Relaxed crystal structures

K2CuOsO6 (I4/mmm), relaxed in r2SCAN+U:
{"group": "I4/mmm", "cell": {"a": 5.381, "c": 8.746}, "sites": [["K", "4d", 0, 0.5, 0.25], ["Cu", "2a", 0, 0, 0], ["Os", "2b", 0, 0, 0.5], ["O", "4e", 0, 0, 0.2914], ["O", "8h", 0.2559, 0.2559, 0]]}

Na2CuOsO6 (I4/m), relaxed in r2SCAN+U:
{"group": "I4/m", "cell": {"a": 5.159, "c": 8.392}, "sites": [["Na", "4d", 0, 0.5, 0.25], ["Cu", "2a", 0, 0, 0], ["Os", "2b", 0, 0, 0.5], ["O", "4e", 0, 0, 0.2816], ["O", "8h", 0.1873, 0.3239, 0]]}

K2CuNpO6 (I4/m), relaxed in r2SCAN+U:
{"group": "I4/m", "cell": {"a": 5.506, "c": 9.33}, "sites": [["K", "4d", 0, 0.5, 0.25], ["Cu", "2a", 0, 0, 0], ["Np", "2b", 0, 0, 0.5], ["O", "4e", 0, 0, 0.3002], ["O", "8h", 0.2145, 0.2552, 0]]}

Rb2CuOsO6 (I4/mmm), relaxed in r2SCAN+U:
{"group": "I4/mmm", "cell": {"a": 5.391, "c": 9.593}, "sites": [["Rb", "4d", 0, 0.5, 0.25], ["Cu", "2a", 0, 0, 0], ["Os", "2b", 0, 0, 0.5], ["O", "4e", 0, 0, 0.3108], ["O", "8h", 0.255, 0.255, 0]]}

Sr2CuTaO6 (I4/m), relaxed in r2SCAN+U:
{"group": "I4/m", "cell": {"a": 5.303, "c": 8.877}, "sites": [["Sr", "4d", 0, 0.5, 0.25], ["Cu", "2a", 0, 0, 0], ["Ta", "2b", 0, 0, 0.5], ["O", "4e", 0, 0, 0.2784], ["O", "8h", 0.1897, 0.2922, 0]]}
